Relaxed structures from a DFT study of GaMe2Cl adsorbed on hydroxylated α-Al2O3(0001), with 15.3 bridging OH per nm²

They can include metastable forms and reference structures, such as a clean host or a free molecule. Learned potentials proposed many of the starting structures, and made any amorphous part.

The free adsorbate (C2ClGaH6), relaxed in r2SCAN+rVV10:
10
C2ClGaH6
Ga -0.208 0.424 -0.019
C 0.262 -0.276 -1.765
H -0.625 -0.296 -2.399
H 0.985 0.39 -2.237
H 0.684 -1.278 -1.708
C -0.011 -0.25 1.788
H 0.439 -1.241 1.812
H -0.989 -0.287 2.27
H 0.609 0.438 2.364
Cl -1.145 2.376 -0.106

A slab (Al49C2ClGaH27O84), relaxed in r2SCAN+rVV10 with the first 35 atoms held:
164
Lattice="12.5758 0 0 -6.2879 10.891 0 0 0 28" pbc="T T F"
Al 0.001 0 5
Al 8.085 1.556 5
Al 3.594 3.112 5
Al -0.897 4.668 5
Al 7.187 6.224 5
Al 2.696 7.78 5
Al -1.796 9.335 5
O 11.002 0.59 5.137
O 1.299 1.069 5.137
O 3.871 1.453 5.137
O 6.511 2.146 5.137
O 9.383 2.625 5.137
O -0.621 3.009 5.137
O 2.019 3.702 5.137
O 4.892 4.181 5.137
O 7.464 4.565 5.137
O -2.472 5.258 5.137
O 0.401 5.737 5.137
O 2.972 6.121 5.137
O 5.612 6.814 5.137
O -4.091 7.293 5.137
O -1.519 7.677 5.137
O 1.121 8.369 5.137
O 3.994 8.848 5.137
O 6.565 9.233 5.137
O -3.37 9.925 5.137
O -0.498 10.404 5.137
O 2.074 10.789 5.137
Al 5.391 1.038 6.002
Al 0.899 2.594 6.002
Al 8.984 4.149 6.002
Al 4.492 5.705 6.002
Al 0.001 7.261 6.002
Al -4.49 8.817 6.002
Al 3.594 10.373 6.002
Al 2.695 0.52 6.281
Al 10.779 2.075 6.28
Al 6.289 3.632 6.282
Al 1.798 5.187 6.28
Al -2.695 6.741 6.282
Al 5.391 8.298 6.282
Al 0.901 9.854 6.28
O 4.276 0.064 7.285
O 6.785 0.556 7.282
O 9.597 0.932 7.276
O -0.218 1.622 7.275
O 2.3 2.113 7.278
O 5.103 2.486 7.282
O 7.867 3.176 7.279
O 10.38 3.671 7.276
O 0.613 4.045 7.276
O 3.379 4.734 7.277
O 5.891 5.226 7.279
O 8.699 5.601 7.278
O -1.114 6.29 7.279
O 1.4 6.782 7.277
O 4.21 7.155 7.279
O 6.971 7.846 7.281
O -3.092 8.345 7.286
O -0.281 8.716 7.28
O 2.48 9.399 7.279
O 4.993 9.893 7.277
O -4.771 10.267 7.284
Al 12.573 0 8.149
Al -1.79 9.335 8.147
Al 8.086 1.553 8.15
Al 3.591 3.114 8.15
Al -0.9 4.666 8.151
Al 7.188 6.224 8.153
Al 2.7 7.776 8.152
Al 5.388 1.039 8.614
Al 0.892 2.6 8.607
Al 8.979 4.148 8.612
Al 4.492 5.703 8.614
Al 0.004 7.258 8.61
Al -4.492 8.821 8.619
Al 3.591 10.369 8.611
O 1.095 0.963 9.446
O 2.209 3.593 9.449
O 8.36 0.118 9.457
O 11.181 0.473 9.464
O 3.87 1.652 9.485
O 6.694 2.034 9.464
O 9.196 2.517 9.463
O -0.625 3.233 9.459
O 4.707 4.067 9.464
O 7.462 4.787 9.465
O -2.289 5.144 9.463
O 0.214 5.63 9.465
O 2.973 6.341 9.463
O 5.797 6.699 9.47
O 8.299 7.186 9.461
O -1.522 7.901 9.452
O 1.311 8.255 9.463
O 3.811 8.74 9.467
O 6.566 9.455 9.469
O -3.18 9.836 9.504
O -0.694 10.301 9.492
Al 2.643 0.536 10.377
Al 10.779 2.07 10.387
Al 6.293 3.627 10.394
Al 1.799 5.18 10.386
Al -2.696 6.734 10.383
Al 5.393 8.293 10.396
Al 0.916 9.849 10.389
Al 12.545 0.014 10.722
Al 8.067 1.575 10.72
Al 3.577 3.128 10.722
Al -0.921 4.684 10.723
Al 7.165 6.242 10.727
Al 2.679 7.793 10.724
Al -1.798 9.326 10.713
O 2.44 1.996 11.537
O 6.928 0.44 11.574
O 9.602 1.093 11.563
O -0.428 1.542 11.613
H 0.318 2.166 11.629
O 5.113 2.649 11.573
O 7.663 3.091 11.627
O -2.05 3.554 11.604
O 0.623 4.206 11.562
O 3.169 4.646 11.624
O 6.039 5.107 11.61
O 8.708 5.769 11.567
O -1.325 6.207 11.62
O 1.549 6.663 11.61
H -0.569 6.817 11.64
O 4.218 7.317 11.57
O 6.766 7.764 11.628
O -2.952 8.228 11.566
O -0.258 8.858 11.551
O 2.272 9.313 11.628
O 5.141 9.775 11.613
O -4.766 10.468 11.59
H 4.897 0.604 11.655
H 8.418 3.703 11.656
H 3.92 5.263 11.655
H 7.517 8.381 11.658
H 3.021 9.933 11.666
O -2.124 10.849 11.79
H -1.678 3.276 12.444
H 6.416 4.831 12.448
H 1.936 6.373 12.439
H -2.652 7.968 12.44
H 7.226 0.205 12.454
H 9.771 1.326 12.476
H 2.499 1.849 12.492
H 5.226 2.929 12.482
H 0.796 4.431 12.476
H 8.89 5.993 12.479
H 4.386 7.565 12.479
H 0 8.947 12.468
H 5.524 9.512 12.454
H -4.7 10.813 12.491
Ga -2.078 10.635 13.807
H 6.116 1.535 13.869
H -1.771 8.051 14.151
H -3.5 8.511 14.189
Cl 2.391 0.962 14.424
C 5.823 0.663 14.452
C -2.487 8.822 14.453
H 0.389 10.868 14.492
H 5.629 0.982 15.478
H -2.441 8.883 15.543

A slab (Al49C2ClGaH27O84), relaxed in r2SCAN+rVV10 with the first 35 atoms held:
164
Lattice="12.5758 0 0 -6.2879 10.891 0 0 0 28" pbc="T T F"
Al 0.001 0 5
Al 8.085 1.556 5
Al 3.594 3.112 5
Al -0.897 4.668 5
Al 7.187 6.224 5
Al 2.696 7.78 5
Al -1.796 9.335 5
O 11.002 0.59 5.137
O 1.299 1.069 5.137
O 3.871 1.453 5.137
O 6.511 2.146 5.137
O 9.383 2.625 5.137
O -0.621 3.009 5.137
O 2.019 3.702 5.137
O 4.892 4.181 5.137
O 7.464 4.565 5.137
O -2.472 5.258 5.137
O 0.401 5.737 5.137
O 2.972 6.121 5.137
O 5.612 6.814 5.137
O -4.091 7.293 5.137
O -1.519 7.677 5.137
O 1.121 8.369 5.137
O 3.994 8.848 5.137
O 6.565 9.233 5.137
O -3.37 9.925 5.137
O -0.498 10.404 5.137
O 2.074 10.789 5.137
Al 5.391 1.038 6.002
Al 0.899 2.594 6.002
Al 8.984 4.149 6.002
Al 4.492 5.705 6.002
Al 0.001 7.261 6.002
Al -4.49 8.817 6.002
Al 3.594 10.373 6.002
Al 2.696 0.519 6.28
Al 10.779 2.074 6.282
Al 6.289 3.63 6.282
Al 1.799 5.187 6.28
Al -2.695 6.743 6.281
Al 5.39 8.299 6.28
Al 0.899 9.855 6.282
O 4.277 0.066 7.277
O 6.79 0.558 7.279
O 9.597 0.933 7.278
O -0.216 1.623 7.279
O 2.298 2.115 7.277
O 5.108 2.488 7.278
O 7.869 3.179 7.28
O 10.382 3.677 7.286
O 0.617 4.048 7.28
O 3.379 4.731 7.279
O 5.891 5.225 7.277
O 8.703 5.6 7.284
O -1.114 6.287 7.285
O 1.396 6.779 7.282
O 4.207 7.155 7.276
O 6.968 7.845 7.275
O -3.09 8.336 7.278
O -0.287 8.709 7.282
O 2.477 9.399 7.279
O 4.991 9.894 7.276
O -4.776 10.269 7.276
Al -0.892 4.667 8.147
Al 7.183 6.224 8.149
Al 2.697 7.777 8.15
Al 8.086 1.556 8.153
Al 3.598 3.108 8.152
Al -1.798 9.338 8.15
Al 6.286 10.89 8.151
Al 5.391 1.035 8.613
Al 0.902 2.591 8.61
Al 8.982 4.154 8.619
Al 4.489 5.702 8.611
Al -0.002 7.263 8.613
Al -4.498 8.824 8.606
Al 3.589 10.372 8.612
O 8.282 7.186 9.446
O -3.181 9.817 9.448
O 8.361 0.12 9.465
O 11.185 0.477 9.463
O 1.113 0.963 9.465
O 3.871 1.673 9.463
O 6.696 2.031 9.47
O 9.197 2.519 9.461
O -0.624 3.233 9.452
O 2.209 3.588 9.462
O 4.709 4.073 9.467
O 7.465 4.788 9.469
O -2.281 5.168 9.503
O 0.204 5.634 9.491
O 2.97 6.341 9.457
O 5.792 6.697 9.463
O -1.519 7.876 9.484
O 1.304 8.258 9.464
O 3.807 8.741 9.463
O 6.561 9.456 9.459
O -0.682 10.291 9.464
Al 2.698 0.512 10.385
Al 10.778 2.067 10.383
Al 6.291 3.626 10.396
Al 1.814 5.182 10.388
Al -2.746 6.759 10.377
Al 5.389 8.294 10.387
Al 0.903 9.85 10.394
Al 12.554 0.016 10.723
Al 8.064 1.574 10.727
Al 3.578 3.126 10.723
Al -0.9 4.659 10.713
Al 7.156 6.237 10.722
Al 2.677 7.798 10.719
Al -1.813 9.352 10.722
O -2.95 8.22 11.537
O 6.937 0.439 11.609
O 9.607 1.102 11.566
O -0.427 1.54 11.619
O 2.448 1.996 11.609
H 0.329 2.15 11.64
O 5.116 2.65 11.57
O 7.664 3.096 11.628
O -2.054 3.561 11.566
O 0.64 4.191 11.551
O 3.17 4.646 11.628
O 6.039 5.108 11.613
O 8.708 5.8 11.59
O 1.538 6.664 11.573
O 4.213 7.317 11.563
O 6.759 7.766 11.613
H 7.504 8.389 11.629
O -0.277 8.872 11.572
O 2.273 9.314 11.627
O 5.136 9.777 11.604
O -4.767 10.43 11.562
O -2.221 10.87 11.623
H 4.818 0.596 11.654
H 8.415 3.713 11.657
H 3.919 5.265 11.665
H -0.493 6.829 11.654
H 3.029 9.926 11.656
O -1.225 6.182 11.789
H 7.314 0.164 12.448
H 2.834 1.706 12.439
H -1.756 3.301 12.44
H 5.508 9.499 12.444
H 9.79 1.324 12.479
H 5.285 2.897 12.479
H 0.897 4.282 12.467
H 6.422 4.845 12.453
H 8.776 6.144 12.491
H 1.837 6.428 12.453
H 4.382 7.548 12.476
H -2.891 8.071 12.491
H -0.164 9.152 12.481
H -4.593 10.654 12.476
Ga -1.175 5.97 13.807
H 0.729 7.765 13.865
H -0.857 3.386 14.143
H 9.989 3.842 14.195
Cl -3 7.181 14.422
C -1.573 4.155 14.452
H 1.288 6.213 14.504
C 0.434 6.897 14.453
H -1.52 4.213 15.542
H 0.232 7.225 15.475
